Relaxed point defects in SrBi2O6 (P-31m)

Each is one defect in a periodic cell, named by the atoms that it adds and removes. Nearby atoms may have rearranged, and its site needn't be the most stable one. Unless it was free, the lattice is the bulk crystal's, which may come from another functional.

One O vacancy (Bi16O47Sr8), relaxed in r2SCAN:
71
Lattice="0 0 10.7357 5.5714 9.6499 0 -11.1428 0 0" pbc="T T T"
O -6.373 1.914 0.509
O 1.758 3.342 0.629
O -6.229 5.007 0.636
O -3.398 0.163 0.707
O -0.958 1.914 0.699
O -3.683 3.261 0.716
O 1.744 6.882 0.705
O -0.713 5.015 0.764
O -3.781 6.889 0.814
O 4.566 8.03 0.775
O -1.089 8.004 0.888
Bi -8.342 1.639 1.542
Bi -5.531 3.317 1.746
Bi -2.705 1.79 1.869
Bi 0.087 3.374 1.858
Bi -5.601 6.551 1.903
Bi 0.072 6.564 1.941
Bi 2.804 8.229 1.954
Bi -2.722 7.997 2.241
O -7.309 2.995 2.824
O -4.468 1.96 3.003
O 1.088 1.968 2.971
O -1.671 3.183 3.043
O -4.893 4.924 3.02
O 3.767 6.691 3.033
O -2.012 0.171 3.077
O 0.828 4.986 3.051
O 1.024 8.069 3.077
O -7.712 0.027 3.166
O -1.67 6.564 3.214
O -4.604 7.961 3.158
Sr -5.609 0.271 4.545
Sr 0.087 0.292 4.547
Sr -8.281 4.726 4.494
Sr -2.843 4.804 4.592
O -3.541 0.122 6.029
O 1.784 6.649 6.004
O 4.597 8.037 6.034
O -9.066 0.136 6.145
O -1.094 1.929 6.1
O -6.679 1.978 6.128
O -3.909 3.119 6.091
O 1.684 3.108 6.121
O -0.781 4.922 6.093
O -6.279 4.96 6.09
O -3.758 6.733 6.101
O -1.004 8.044 6.09
Bi 2.793 8.136 7.108
Bi -2.855 1.722 7.241
Bi 0.013 6.541 7.168
Bi -5.536 6.584 7.213
Bi -8.397 1.744 7.338
Bi -0.056 3.33 7.294
Bi -5.62 3.364 7.321
Bi -2.75 8.184 7.279
O 1.088 7.922 8.335
O -2.165 0.095 8.366
O -4.596 1.881 8.42
O -1.82 3.145 8.435
O -4.834 4.975 8.417
O 0.69 4.952 8.4
O -1.693 6.776 8.422
O 3.858 6.806 8.366
O -4.52 7.992 8.429
O -7.651 0.143 8.507
O 0.959 1.87 8.46
O -7.397 3.233 8.45
Sr -0.258 0.082 9.825
Sr -5.45 0.001 9.939
Sr 2.762 5.087 9.922
Sr -2.746 5.036 9.951
